Relaxed structures: amorphous SiO2/HfO2 with an oxide layer of 75% B and 25% Sr

Each slab has the added oxide between SiO2 below and HfO2 above. Learned potentials melted, quenched and relaxed it. DFT then relaxed only its middle, for up to 12 steps.

A slab (B6Hf24O107Si24Sr2), relaxed in r2SCAN:
163
Lattice="10.5 0 0 0 10.5 0 0 0 29" pbc="T T F"
O 0.076 7.246 5.317
O 2.615 6.814 5.493
O 7.717 6.801 5.847
O 3.907 4.44 5.898
O 5.443 2.107 5.984
O 6.523 4.466 6.035
O 1.752 9.341 5.959
O 3.986 0.092 6.144
O 5.176 6.732 6.136
Si 1.427 7.761 6.069
Si 9.23 7.217 6.247
Si 3.738 6.014 6.326
O 6.92 10.473 6.33
O 9.103 8.836 6.432
Si 5.208 3.607 6.461
Si 6.545 5.991 6.603
Si 5.449 0.635 6.663
Si 2.524 10.424 6.891
O 1.488 1.186 7.117
Si 8.323 10.082 7.1
O 9.348 0.839 7.302
O 10.342 3.313 7.331
O 9.539 5.99 7.291
O 1.266 7.563 7.686
Si 0.108 1.765 7.811
O 3.376 6.123 7.911
O 5.057 3.62 8.078
Si 10.142 4.735 8.111
O 5.37 0.556 8.283
O 6.45 5.825 8.253
O 2.964 9.984 8.41
O 7.96 9.428 8.527
O 1.083 5.178 8.722
Si 2.001 6.512 8.682
Si 5.653 4.68 9.141
Si 4.172 0.146 9.289
O 0.276 1.902 9.401
O 9.167 4.562 9.382
O 6.758 3.687 9.846
O 3.675 1.543 9.966
Si 8.631 9.455 9.998
O 10.18 9.994 9.995
O 2.105 7.157 10.137
O 4.824 5.337 10.36
Si 8.009 4.478 10.47
O 4.663 9.714 10.525
Si 0.268 0.875 10.642
O 7.347 5.891 10.935
O 8.747 8.127 10.94
O 7.727 10.451 10.894
O 1.678 0.797 11.365
Si 3.041 1.736 11.464
Si 5.823 6.014 11.474
O 5.504 7.57 11.529
O 2.595 3.328 11.642
Si 1.964 7.348 11.731
O 9.72 1.386 11.774
O 8.479 3.785 11.838
O 0.231 4.466 11.855
Si 4.578 8.835 11.876
Si 8.321 0.696 12.194
O 0.502 7.832 12.244
O 3.039 8.451 12.163
Si 1.745 4.412 12.436
O 2.338 5.921 12.434
Si 9.41 8.079 12.419
B 9.646 3.904 12.478
O 3.93 1.278 12.657
O 5.704 5.28 12.921
O 7.295 1.436 13.039
O 9.166 9.685 13.117
O 5.205 9.293 13.364
O 8.748 7.123 13.497
O 9.72 3.496 13.786
O 1.559 4.059 14.056
B 5.837 5.998 14.09
O 4.943 7.067 14.2
Sr 5.454 1.173 14.35
B 5.442 8.342 14.378
B 0.341 3.588 14.533
Si 9.58 10.024 14.765
O 0.411 0.39 14.873
O 6.768 5.741 15.024
O 2.615 8.617 15.004
O 8.315 0.441 15.197
B 2.797 9.829 15.152
O 3.042 0.57 15.39
Hf 8.477 6.699 15.486
O 6.186 8.658 15.46
O 9.619 8.645 15.63
O 0.332 3.027 15.784
O 9.92 5.519 15.845
Sr 2.171 6.448 15.958
B 7.746 0.813 16.377
Hf 1.385 1.37 16.405
O 6.907 1.892 16.425
O 8.022 7.644 17.372
O 4.83 10.072 17.435
O 0.732 10.299 17.45
Hf 9.932 3.994 17.521
O 4.861 4.424 17.537
O 7.996 4.992 17.484
O 4.313 7.179 17.484
Hf 5.861 8.427 17.511
O 8.045 10.479 17.463
O 1.13 4.979 17.687
Hf 6.574 3.492 17.822
O 0.986 7.68 17.782
Hf 9.819 8.8 17.866
O 2.812 1.485 18.042
O 0.452 2.282 18.134
O 8.429 2.659 18.515
Hf 4.415 0.614 19.009
O 5.944 1.998 19.045
Hf 4.63 5.807 18.954
Hf 7.975 6.267 19.134
Hf 1.135 0.759 19.213
Hf 0.92 6.223 19.18
O 6.204 7.24 19.177
Hf 7.77 0.941 19.255
O 9.596 7.492 19.417
O 9.781 4.918 19.514
O 6.403 4.737 19.614
O 2.779 5.39 19.649
O 6.269 10.03 19.634
O 9.729 10.278 19.556
O 2.748 10.096 19.728
O 1.014 0.82 21.303
O 4.504 0.819 21.303
O 8.01 0.815 21.3
O 1.017 6.067 21.284
O 4.5 6.067 21.285
O 8.01 6.061 21.282
O 1.012 3.537 21.496
O 4.512 3.538 21.496
O 8.011 3.533 21.486
O 1.015 8.791 21.486
O 4.51 8.792 21.486
O 8.012 8.787 21.479
Hf 6.263 4.649 21.77
Hf 9.762 4.648 21.77
Hf 2.761 4.655 21.774
Hf 2.762 9.911 21.783
Hf 6.262 9.905 21.778
Hf 9.763 9.905 21.779
Hf 1.012 2.068 22.89
Hf 4.512 2.068 22.889
Hf 8.012 2.066 22.886
Hf 1.014 7.315 22.87
Hf 4.51 7.316 22.871
Hf 8.012 7.314 22.865
O 2.76 6.022 23.249
O 6.26 6.02 23.236
O 9.763 6.018 23.238
O 2.761 0.772 23.265
O 6.262 0.77 23.256
O 9.762 0.768 23.258
O 2.762 3.217 23.309
O 6.265 3.214 23.308
O 9.758 3.213 23.307
O 2.762 8.465 23.302
O 6.264 8.461 23.297
O 9.761 8.458 23.296

A slab (B6Hf24O107Si24Sr2), relaxed in r2SCAN:
163
Lattice="10.5 0 0 0 10.5 0 0 0 29" pbc="T T F"
O 3.533 9.895 5.314
O 1.272 0.677 5.403
O 3.287 2.171 5.37
O 3.229 7.18 5.664
O 9.991 2.781 5.757
Si 2.821 0.724 5.917
O 2.45 4.68 5.881
O 9.232 0.253 6.106
O 5.011 3.895 6.058
Si 0.002 1.269 6.164
O 7.404 2.807 6.214
Si 3.462 3.5 6.277
Si 3.416 8.642 6.345
Si 2.376 6.126 6.575
Si 8.826 3.444 6.685
O 0.836 6.633 6.737
O 8.62 5.064 6.784
Si 6.089 3.212 7.061
O 1.993 8.897 7.141
O 7.237 9.408 7.232
O 4.726 8.61 7.278
Si 8.752 9.887 7.406
O 3.221 0.674 7.523
O 6.768 6.92 7.478
O 9.786 8.64 7.578
O 0.48 1.343 7.724
Si 0.744 7.982 7.667
O 5.498 1.942 7.883
O 3.233 3.182 7.876
Si 7.53 5.58 7.9
Si 6.188 8.374 7.896
O 6.457 4.384 8.113
O 3.021 6.167 8.09
O 9.069 2.975 8.227
Si 3.953 1.817 8.425
O 8.807 0.345 8.725
Si 9.789 1.639 8.784
O 8.33 5.989 9.238
O 1.193 7.633 9.21
O 6.149 8.587 9.473
Si 2.558 6.733 9.58
O 3.835 1.722 9.98
O 3.867 7.455 10.209
O 10.178 1.642 10.352
Sr 8.438 8.68 10.546
O 10.18 4.648 10.623
Si 8.778 5.493 10.736
O 2.083 5.688 10.706
Si 5.066 8.435 10.752
O 4.315 9.86 10.85
O 7.607 4.47 11.249
Si 4.244 0.885 11.296
Si 0.999 4.821 11.549
O 8.979 6.772 11.633
O 1.72 3.394 11.818
Si 9.68 1.277 11.914
O 5.616 1.501 11.866
O 6.07 8.195 11.94
O 8.863 10.419 12.038
O 3.025 1.072 12.306
O 8.879 2.553 12.476
Si 7.829 3.749 12.683
Si 1.904 2.122 12.779
O 0.532 1.264 12.855
O 0.559 5.444 12.989
B 6.014 1.831 13.155
O 6.517 3.096 13.354
O 8.467 4.86 13.672
Sr 7.273 9.154 13.824
Si 9.819 5.694 14.018
O 5.907 0.895 14.12
O 2.457 2.629 14.212
O 9.549 7.254 14.368
O 8.669 0.604 15.274
B 2.635 2.08 15.428
O 10.249 5.017 15.446
B 9.559 8.171 15.414
O 5.319 9.301 15.356
O 4.607 7.05 15.508
O 0.131 9.035 15.526
B 4.354 8.405 15.691
B 8.254 1.763 15.892
Hf 5.546 0.669 16.144
O 3.839 1.84 16.052
O 8.415 8.368 16.122
Hf 10.47 0.333 16.237
O 1.557 1.726 16.211
O 9.42 2.529 16.226
O 7.014 2.049 16.278
O 3.178 8.765 16.273
O 3.072 5.343 16.36
B 3.937 6.337 16.452
Si 9.791 4.085 16.647
O 8.464 4.52 17.5
O 0.543 4 17.692
O 6.602 10.171 17.667
O 4.143 0.098 17.947
O 4.124 6.79 17.854
O 1.481 10.392 17.902
O 9.44 10.355 17.869
Hf 2.795 1.6 18.121
O 6.926 6.888 18.124
O 1.585 7.013 18.125
O 3.673 3.448 18.221
Hf 2.673 8.722 18.221
Hf 7.988 8.744 18.16
O 9.239 6.875 18.265
Hf 2.569 5.213 18.361
Si 8.005 5.654 18.608
O 6.341 1.836 19.393
O 1.2 1.921 19.378
O 6.53 4.984 19.358
Hf 5.492 0.029 19.489
Hf 5.384 6.982 19.503
Hf 0.053 0.04 19.556
Hf 5.228 3.409 19.582
Hf 10.357 3.44 19.606
Hf 0.183 7.047 19.61
O 6.5 8.734 19.745
O 3.961 8.628 19.833
O 1.215 8.825 19.815
O 1.133 5.153 19.866
O 9.178 8.847 19.95
O 3.862 1.622 19.996
O 9.272 1.766 20.036
O 8.984 5.171 19.967
O 3.945 5.334 19.982
O 5.063 3.486 21.639
O 5.064 6.988 21.635
O 5.062 10.489 21.638
O 10.315 3.481 21.655
O 10.315 6.983 21.655
O 10.313 10.479 21.652
O 2.538 3.486 21.837
O 7.789 3.489 21.843
O 2.535 6.986 21.832
O 7.791 6.991 21.844
O 2.535 10.483 21.834
O 7.787 10.492 21.845
Hf 3.655 1.735 22.119
Hf 8.905 1.739 22.139
Hf 3.654 5.238 22.119
Hf 8.906 5.239 22.139
Hf 3.653 8.736 22.117
Hf 8.905 8.741 22.138
Hf 1.075 3.482 23.234
Hf 6.316 3.49 23.226
Hf 1.073 6.984 23.234
Hf 6.316 6.99 23.224
Hf 1.073 10.482 23.232
Hf 6.314 10.491 23.227
O 5.024 1.742 23.595
O 10.283 1.733 23.608
O 5.023 5.243 23.593
O 10.278 5.231 23.612
O 5.023 8.74 23.591
O 10.278 8.739 23.611
O 2.225 1.732 23.651
O 7.466 1.742 23.661
O 2.221 5.237 23.651
O 7.463 5.241 23.656
O 2.222 8.73 23.651
O 7.463 8.742 23.657

A slab (B6Hf24O107Si24Sr2), relaxed in r2SCAN:
163
Lattice="10.5 0 0 0 10.5 0 0 0 29" pbc="T T F"
O 6.418 1.572 5.475
O 6.151 4.342 5.5
O 4.098 6.416 5.476
O 1.29 6.825 5.52
O 8.534 3.008 5.647
O 9.166 7.465 5.62
O 7.341 9.453 5.781
O 0.769 2.7 6.046
Si 6.956 3.012 6.044
O 4.811 10.078 6.04
O 10.021 4.987 6.109
Si 5.498 5.743 6.108
O 6.619 6.899 6.052
Si 6.309 0.128 6.234
Si 10.364 6.546 6.25
Si 2.75 7.057 6.215
Si 7.791 7.989 6.334
O 2.774 8.665 6.446
O 2.642 0.963 6.505
Si 9.867 3.431 6.455
Si 3.431 10.082 6.868
Si 2.055 2.389 7.003
O 3.116 3.634 7.023
O 5.06 5.32 7.614
O 2.64 6.227 7.608
O 6.863 2.955 7.677
O 6.517 0.387 7.819
O 10.346 6.828 7.861
O 8.091 8.083 7.942
O 9.66 3.035 8.03
Si 3.524 4.917 7.967
O 3.594 10.123 8.475
O 1.585 2.335 8.561
Si 6.589 1.735 8.704
Si 9.029 7.041 8.781
O 8.13 5.674 8.955
Si 0.106 2.431 9.207
O 3.509 4.724 9.558
O 5.27 1.892 9.741
O 7.815 1.68 9.795
O 10.459 0.942 9.91
Si 3.195 9.488 9.929
O 9.358 7.73 10.182
Si 7.279 5.775 10.322
O 6.522 7.215 10.288
O 2.152 8.269 10.29
O 6.129 4.661 10.387
O 10.486 3.461 10.462
O 4.598 8.975 10.542
O 2.494 0.295 10.574
Si 4.551 4.903 10.785
Si 0.989 0.458 11.117
Si 5.324 7.735 11.258
Si 7.788 1.41 11.395
Si 5.014 2.182 11.355
O 4.434 6.366 11.49
O 8.369 5.776 11.553
O 4.277 3.593 11.685
Si 9.344 7.1 11.683
O 7.704 10.318 11.657
Si 1.488 8.202 11.84
O 0.535 9.584 11.819
O 6.498 2.154 12.044
Si 10.423 2.895 11.982
O 0.41 6.947 12.028
O 1.003 1.703 12.169
O 8.969 2.152 12.248
O 4.204 1.136 12.282
O 6.063 8.328 12.566
O 8.651 8.094 12.755
Si 7.441 9.154 12.768
O 0.132 4.057 13.03
O 2.52 8.174 13.02
B 4.338 0.977 13.623
O 5.177 10.481 14.06
B 10.344 4.688 14.22
O 7.461 9.934 14.204
O 9.087 5.203 14.385
O 3.747 1.804 14.552
B 6.373 0.101 14.706
O 2.001 0.287 14.734
B 0.627 0.169 14.895
Sr 8.411 2.583 15.025
O 0.125 9.366 14.971
O 0.752 4.586 15.215
O 10.406 1.207 15.297
B 2.669 1.41 15.284
Sr 2.313 8.111 15.36
O 6.325 7.393 15.564
O 6.571 0.932 15.767
Hf 7.962 6.242 15.754
O 9.046 7.928 15.942
O 6.992 4.411 16.043
B 9.699 9.069 15.983
O 2.305 1.946 16.484
O 9.453 5.621 17.148
O 9.604 9.948 17.079
Hf 0.72 4.661 17.19
O 1.807 6.291 17.241
O 4.45 9.583 17.193
O 4.511 6.074 17.323
O 1.738 9.693 17.331
O 10.052 2.748 17.369
Hf 5.63 7.855 17.355
Hf 0.752 0.901 17.483
O 5.026 2.628 17.535
Hf 5.819 0.657 17.665
Hf 5.862 4.525 17.674
O 7.072 6.466 17.877
O 6.893 9.318 18.084
O 7.536 1.212 18.543
O 2.185 4.136 18.583
Hf 3.449 2.623 18.899
O 7.457 4.17 18.892
Hf 8.693 6.008 18.949
Hf 3.098 6.205 18.853
Hf 3.063 9.549 18.871
Hf 8.656 9.728 18.868
O 2.131 1.067 19.008
Hf 8.835 2.701 18.953
O 9.966 0.844 19.32
O 4.647 7.843 19.28
O 2.133 7.884 19.317
O 9.412 7.896 19.289
O 4.67 0.788 19.357
O 4.614 4.413 19.414
O 10.014 4.456 19.406
O 3.478 2.633 21.024
O 8.728 2.633 21.027
O 3.478 6.135 21.024
O 8.728 6.134 21.026
O 3.479 9.633 21.023
O 8.729 9.631 21.026
O 0.756 2.63 21.226
O 6.007 2.632 21.222
O 0.756 6.13 21.224
O 6.007 6.131 21.221
O 0.757 9.631 21.223
O 6.006 9.633 21.22
Hf 4.896 0.883 21.508
Hf 10.146 0.878 21.511
Hf 4.895 4.383 21.507
Hf 10.144 4.38 21.512
Hf 4.894 7.882 21.506
Hf 10.144 7.88 21.511
Hf 2.232 2.63 22.611
Hf 7.481 2.631 22.611
Hf 2.232 6.129 22.611
Hf 7.481 6.131 22.611
Hf 2.233 9.629 22.61
Hf 7.48 9.631 22.61
O 1.087 0.879 23.036
O 3.529 0.882 22.98
O 6.336 0.883 23.033
O 8.777 0.88 22.984
O 1.086 4.38 23.039
O 3.527 4.382 22.979
O 6.336 4.383 23.035
O 8.777 4.383 22.985
O 1.088 7.88 23.036
O 3.528 7.882 22.982
O 6.336 7.882 23.033
O 8.777 7.882 22.986

A slab (B6Hf24O107Si24Sr2), relaxed in r2SCAN:
163
Lattice="10.5 0 0 0 10.5 0 0 0 29" pbc="T T F"
O 5.259 4.156 5.446
O 2.559 4.74 5.377
O 4.433 6.752 5.391
O 10.474 4.151 5.714
Si 4.066 5.213 5.824
O 2.59 8.597 5.823
O 5.955 1.586 5.931
O 5.133 9.379 5.886
O 7.864 3.404 6.124
O 10.284 9.016 6.101
Si 4.122 8.143 6.23
Si 6.244 3.152 6.311
Si 1.242 4.993 6.328
O 0.971 6.608 6.36
O 7.634 10.082 6.388
Si 6.064 0.06 6.545
Si 1.165 8.214 6.531
Si 9.262 3.897 6.789
Si 8.955 9.348 7.027
O 3.843 5.244 7.423
O 9.126 5.378 7.431
O 8.441 7.936 7.601
O 4.256 7.725 7.828
O 5.896 3.523 7.857
O 1.379 4.453 7.88
O 5.434 0.229 8.045
O 9.848 2.943 8.003
O 1.408 8.662 8.064
O 6.817 6.023 8.204
O 9.446 10.3 8.241
Si 8.358 6.497 8.281
Si 3.867 6.323 8.617
O 7.568 1.65 8.902
Si 6.134 4.733 8.918
Si 0.545 3.571 8.977
Si 8.575 0.447 9.424
Si 6.226 0.776 9.356
O 2.448 6.609 9.356
Si 1.821 8.115 9.499
O 4.855 5.49 9.627
O 1.481 2.484 9.743
O 8.87 6.536 9.819
O 7.244 10.079 9.927
O 7.176 4.128 9.975
O 10.354 4.434 10.193
O 0.413 8.254 10.299
O 2.95 8.903 10.343
O 5.246 1.539 10.388
O 9.61 0.788 10.614
Si 9.519 5.589 10.961
Si 1.864 2.054 11.282
O 2.139 0.494 11.535
Si 7.336 3.845 11.557
O 3.268 2.79 11.694
Si 4.836 2.306 11.8
Si 2.721 9.518 11.832
O 8.231 2.547 11.892
Si 0.162 8.052 11.883
Si 9.546 1.627 12.009
O 5.812 3.597 12.04
O 8.325 5.087 11.99
O 10.462 6.424 12.011
O 0.499 2.36 12.177
O 9.248 8.598 12.497
O 1.504 8.666 12.568
O 4.119 9.471 12.609
O 6.836 9.836 12.71
O 5.12 1.303 13.004
O 9.24 0.583 13.229
Si 8.325 9.691 13.344
Si 5.374 10.236 13.354
Sr 8.906 6.584 14.548
O 9.336 3.174 14.663
O 7.287 4.367 14.703
O 0.531 4.847 14.728
B 0.107 3.551 14.893
B 1.901 5.146 14.938
O 2.318 6.431 14.905
O 8.256 9.285 14.869
O 5.351 9.955 14.941
O 3.117 1.653 15.04
O 2.774 4.079 15.039
B 2.38 2.74 15.14
B 7.959 3.23 15.06
O 2.432 8.835 15.148
B 1.643 7.664 15.188
O 0.977 2.558 15.265
O 6.66 7.145 15.538
O 0.322 7.562 15.555
O 7.531 2.157 15.73
Sr 9.711 0.663 15.906
Hf 3.397 10.371 16.082
Hf 6.42 5.303 16.325
Hf 6.64 8.874 16.5
O 5.7 3.608 17.14
O 4.443 8.768 17.123
O 1.924 0.334 17.246
O 8.217 5.258 17.186
O 7.843 0.057 17.272
O 5.053 0.692 17.411
O 8.575 8.145 17.383
O 4.827 5.954 17.468
O 1.583 5.832 17.59
Hf 6.697 1.866 17.717
O 1.568 8.335 17.703
Hf 10.349 7.305 17.853
Hf 3.239 7.175 17.981
O 8.735 2.473 18.164
O 6.48 8.688 18.625
O 3.274 3.507 18.812
B 9.857 2.149 18.878
Hf 5.01 4.493 19.008
Hf 8.28 9.575 19.003
Hf 1.62 9.89 19.045
O 0.137 3.235 19.123
Hf 1.676 4.531 19.098
Hf 8.302 4.544 19.092
Hf 4.853 9.956 19.058
O 10.206 8.806 19.231
O 10.14 0.869 19.317
O 6.66 3.251 19.327
O 10.066 5.922 19.397
O 3.298 8.623 19.414
O 6.714 0.594 19.52
O 6.764 5.773 19.522
O 3.204 0.632 19.595
O 3.279 5.966 19.579
O 1.474 4.755 21.173
O 4.975 4.755 21.173
O 8.476 4.755 21.172
O 1.475 10.004 21.175
O 4.973 10.005 21.174
O 8.477 10.004 21.175
O 1.475 2.03 21.367
O 4.975 2.03 21.369
O 8.472 2.03 21.366
O 1.474 7.282 21.365
O 4.975 7.281 21.368
O 8.474 7.281 21.366
Hf 3.224 0.915 21.657
Hf 6.723 0.915 21.658
Hf 10.223 0.915 21.656
Hf 3.224 6.166 21.655
Hf 6.724 6.166 21.656
Hf 10.223 6.165 21.655
Hf 1.475 3.501 22.756
Hf 4.975 3.502 22.756
Hf 8.474 3.502 22.756
Hf 1.475 8.751 22.757
Hf 4.975 8.752 22.758
Hf 8.476 8.751 22.758
O 3.223 4.795 23.13
O 6.726 4.795 23.129
O 10.223 4.796 23.13
O 3.224 10.045 23.133
O 6.724 10.044 23.132
O 10.225 10.046 23.132
O 3.224 2.354 23.182
O 6.724 2.353 23.185
O 10.224 2.354 23.179
O 3.224 7.603 23.181
O 6.725 7.603 23.183
O 10.225 7.603 23.181

A slab (B6Hf24O107Si24Sr2), relaxed in r2SCAN:
163
Lattice="10.5 0 0 0 10.5 0 0 0 29" pbc="T T F"
O 8.712 0.802 5.408
O 0.924 1.578 5.523
O 3.571 0.845 5.575
O 9.361 3.34 5.65
O 3.072 6.178 5.564
O 2.744 3.464 5.664
O 8.337 8.736 5.849
O 6.132 10.405 5.806
Si 9.87 1.815 5.987
O 0.664 5.128 5.971
O 4.128 8.732 6.034
Si 2.43 1.911 6.092
O 8.807 6.131 6.059
Si 2.249 4.91 6.212
Si 7.721 10.218 6.151
Si 4.583 10.281 6.333
Si 9.651 4.77 6.394
Si 3.612 7.319 6.62
Si 8.448 7.494 6.89
O 4.711 6.505 7.498
O 9.931 1.533 7.591
O 7.008 7.413 7.584
O 2.352 7.602 7.63
O 2.51 1.845 7.719
O 2.392 4.998 7.837
O 7.852 10.403 7.764
O 4.439 0.126 7.936
O 9.295 4.494 7.966
O 9.434 7.773 8.168
O 7.606 2.42 8.26
O 6.715 4.896 8.348
Si 8.604 1.15 8.445
Si 6.062 6.389 8.358
Si 3.667 1.329 8.737
Si 7.96 3.932 8.719
Si 2.115 6.365 8.668
O 4.771 2.489 9.114
O 0.637 6.336 9.284
Si 9.927 7.32 9.625
O 5.848 6.916 9.861
O 3.049 0.514 10.007
O 9.079 0.941 9.964
O 3.04 6.509 9.974
O 8.198 3.909 10.307
O 8.733 6.542 10.39
Si 4.505 3.16 10.597
O 10.423 8.472 10.685
O 2.885 3.137 10.775
O 5.098 4.618 10.766
O 0.313 3.835 10.865
Si 5.528 6.109 11.218
Si 3.502 10.101 11.261
O 5.169 10.114 11.336
Si 9.728 1.097 11.44
O 0.846 1.397 11.441
O 2.749 8.71 11.377
Si 1.479 2.922 11.545
Si 9.304 3.827 11.469
Si 2.898 7.076 11.494
O 5.249 2.284 11.752
Si 8.374 6.388 11.982
O 4.378 6.799 12.094
O 9.079 2.39 12.209
O 6.819 6.09 12.16
Si 9.989 8.805 12.236
O 9.327 10.282 12.246
Si 5.119 0.833 12.436
O 1.811 6.3 12.367
O 9.136 5.047 12.509
O 3.466 0.549 12.672
O 8.854 7.745 12.678
O 1.694 3.345 13.092
O 0.645 8.79 13.352
O 6.057 0.749 13.722
Hf 1.865 5.183 14.065
B 0.593 9.384 14.627
O 0.394 0.214 14.766
Sr 2.361 1.523 14.778
O 3.354 6.299 14.772
O 5.641 6.867 14.771
B 5.888 1.154 15.035
O 0.237 5.325 15.05
O 7.985 6.651 15.042
B 4.626 6.082 15.12
O 2.854 3.827 15.403
B 6.824 7.282 15.361
O 4.659 1.488 15.552
O 0.818 8.565 15.705
O 6.896 1.223 15.926
O 4.94 4.907 15.917
Sr 9.27 1.442 16.039
B 3.899 4.013 16.19
Hf 9.167 5.561 16.216
O 6.678 8.34 16.227
O 9.07 3.728 17.121
O 4.128 3.398 17.441
O 9.319 9.954 17.442
O 7.441 5.942 17.47
O 4.257 10.101 17.542
Hf 5.415 1.451 17.561
O 1.5 2.461 17.561
O 9.874 6.848 17.559
Hf 0.33 8.662 17.604
O 1.401 0.055 17.86
O 4.714 6.755 17.879
Hf 5.706 8.63 17.914
O 6.628 2.982 18.184
Hf 5.835 4.912 18.151
B 1.378 1.359 18.314
O 6.622 0.067 18.383
O 2.018 8.254 18.736
O 2.015 5.093 18.853
Hf 2.806 3.312 19.131
Hf 8.481 3.422 19.078
Hf 8.484 6.628 19.165
Hf 3.168 6.65 19.193
O 7.21 8.253 19.182
Hf 3.057 10.139 19.168
Hf 8.385 10.085 19.172
O 4.298 1.501 19.395
O 9.173 1.514 19.457
O 1.754 1.471 19.645
O 9.74 8.487 19.615
O 4.402 4.851 19.654
O 7.131 5.021 19.675
O 9.682 4.966 19.654
O 4.378 8.571 19.681
O 3.23 3.215 21.273
O 8.485 3.233 21.273
O 3.236 6.704 21.279
O 8.488 6.732 21.271
O 3.229 10.227 21.282
O 8.482 10.221 21.281
O 0.507 3.226 21.475
O 5.759 3.224 21.461
O 0.515 6.726 21.471
O 5.761 6.72 21.462
O 0.508 10.223 21.487
O 5.754 10.225 21.477
Hf 4.638 1.475 21.763
Hf 9.896 1.476 21.765
Hf 4.639 4.97 21.757
Hf 9.895 4.978 21.758
Hf 4.646 8.469 21.76
Hf 9.895 8.473 21.77
Hf 1.979 3.222 22.862
Hf 7.223 3.228 22.853
Hf 1.978 6.718 22.864
Hf 7.229 6.723 22.853
Hf 1.98 10.222 22.87
Hf 7.226 10.225 22.861
O 3.269 1.475 23.239
O 8.515 1.482 23.227
O 3.268 4.961 23.233
O 8.515 4.982 23.224
O 3.27 8.465 23.227
O 8.518 8.474 23.237
O 0.828 1.476 23.295
O 6.076 1.481 23.286
O 0.826 4.976 23.291
O 6.074 4.974 23.282
O 0.83 8.468 23.301
O 6.079 8.471 23.285

A slab (B6Hf24O107Si24Sr2), relaxed in r2SCAN:
163
Lattice="10.5 0 0 0 10.5 0 0 0 29" pbc="T T F"
O 4.519 5.859 5.345
O 4.384 8.617 5.447
O 6.736 7.377 5.484
O 4.951 3.143 5.68
O 8.844 5.83 5.822
O 5.227 0.574 5.882
Si 5.155 7.275 5.868
O 8.979 3.137 6.021
O 2.621 10.382 6.134
O 0.638 4.596 6.279
Si 4.517 4.554 6.336
Si 8.043 7.101 6.419
Si 4.161 9.939 6.353
O 8.569 0.456 6.527
Si 9.541 4.578 6.538
O 9.036 8.365 6.481
O 1.422 2.11 6.589
Si 5.426 1.963 6.697
Si 8.461 1.982 7.043
O 3.075 4.313 7.029
Si 1.624 3.633 7.143
Si 1.598 0.597 7.169
O 6.899 2.22 7.262
Si 9.264 9.726 7.317
O 5.689 4.797 7.443
O 0.322 10.137 7.362
O 5.017 7.252 7.494
O 7.51 6.721 7.916
O 4.37 9.854 7.993
O 4.508 1.939 8.05
O 9.303 4.631 8.171
Si 6.006 6.187 8.215
O 9.339 2.092 8.424
O 2.257 0.732 8.648
O 1.1 3.578 8.696
Si 3.866 0.668 8.834
O 8.564 9.489 8.785
Si 10.008 3.449 9.056
O 10.066 7.578 9.661
O 5.88 6.077 9.811
Si 9.1 8.802 10.128
O 1.175 5.557 10.267
O 4.246 0.881 10.398
O 3.061 3.323 10.642
O 9.968 3.504 10.638
O 3.54 5.894 10.78
Si 0.323 6.764 10.849
Si 2.432 4.798 11.009
O 9.998 9.826 11.045
Si 4.948 6.619 11.056
O 4.889 8.172 11.181
O 7.971 8.212 11.223
Si 4.041 2.237 11.329
O 5.507 2.821 11.645
O 8.087 2.658 11.713
O 1.123 7.889 11.747
B 9.274 3.303 11.79
O 9.597 6.244 11.825
Si 0.251 9.145 12.338
Sr 5.827 9.845 12.366
O 1.899 4.629 12.517
O 5.391 5.904 12.483
Si 8.622 7.346 12.517
O 3.422 1.578 12.683
Si 6.774 2.694 12.682
O 9.819 3.736 12.96
O 9.541 8.482 13.241
O 1.092 10.217 13.171
O 6.936 4.062 13.538
O 6.671 1.394 13.583
Si 0.719 4.32 13.56
O 7.606 6.664 13.569
Si 6.375 5.558 13.676
B 3.397 1.947 14.008
O 0.521 5.662 14.438
O 4.048 3.031 14.475
O 1.242 3.126 14.492
O 6.039 9.219 14.677
Si 1.546 10.451 14.714
O 2.764 1.058 14.878
O 5.744 5.544 15.219
O 2.084 9.066 15.261
O 4.139 8.002 15.522
O 0.364 0.613 15.587
B 5.095 9.012 15.591
Sr 6.957 0.76 15.927
B 2.834 8.124 15.863
O 10.223 8.087 15.912
Hf 0.819 2.413 16.249
Hf 4.349 3.999 16.179
Hf 0.424 6.229 16.298
O 10.166 4.194 16.508
O 7.759 4.149 16.648
O 2.232 7.212 16.729
B 9.158 8.108 16.699
O 5.037 9.857 16.701
B 8.955 3.597 16.761
O 2.459 4.172 16.835
O 5.093 2.445 17.043
Hf 6.831 5.904 17.035
O 9.168 2.249 17.123
O 8.821 6.71 17.087
O 8.5 8.982 17.462
O 5.253 4.95 17.831
O 5.652 7.536 17.765
O 1.734 2.088 18.003
O 0.765 5.866 18.331
O 1.926 9.444 18.355
O 6.649 0.656 18.577
Hf 5.378 9.563 18.626
Hf 1.921 4.163 18.842
Hf 5.357 2.186 19.045
Hf 1.876 7.536 18.963
O 7.247 6.038 19.083
Hf 8.579 7.594 19.137
O 4.054 0.535 19.25
Hf 9.036 1.978 19.238
Hf 1.873 0.587 19.312
O 3.132 5.82 19.256
Hf 5.053 6.438 19.323
O 10.357 0.592 19.487
O 0.013 3.364 19.618
O 0.007 8.111 19.644
O 3.884 8.249 19.602
O 7.157 3.004 19.662
O 3.593 3.261 19.668
O 7.014 8.664 19.707
O 1.844 1.938 21.293
O 5.336 1.936 21.295
O 8.831 1.936 21.295
O 1.84 7.194 21.269
O 5.334 7.189 21.273
O 8.832 7.191 21.27
O 1.841 4.465 21.479
O 5.336 4.462 21.489
O 8.837 4.462 21.484
O 1.843 9.721 21.467
O 5.346 9.719 21.47
O 8.841 9.719 21.468
Hf 0.091 8.604 21.747
Hf 3.592 8.602 21.748
Hf 0.089 3.35 21.776
Hf 3.588 3.347 21.781
Hf 7.086 3.348 21.782
Hf 7.091 8.601 21.751
Hf 1.844 0.68 22.871
Hf 5.343 0.68 22.874
Hf 8.841 0.68 22.873
Hf 1.84 5.942 22.858
Hf 5.336 5.942 22.865
Hf 8.838 5.942 22.86
O 0.09 1.976 23.246
O 0.087 7.234 23.219
O 3.586 7.234 23.226
O 7.085 7.235 23.227
O 3.59 1.974 23.255
O 7.085 1.976 23.256
O 0.09 4.795 23.294
O 3.585 4.792 23.301
O 7.088 4.795 23.299
O 0.092 10.032 23.285
O 3.594 10.03 23.285
O 7.095 10.031 23.29
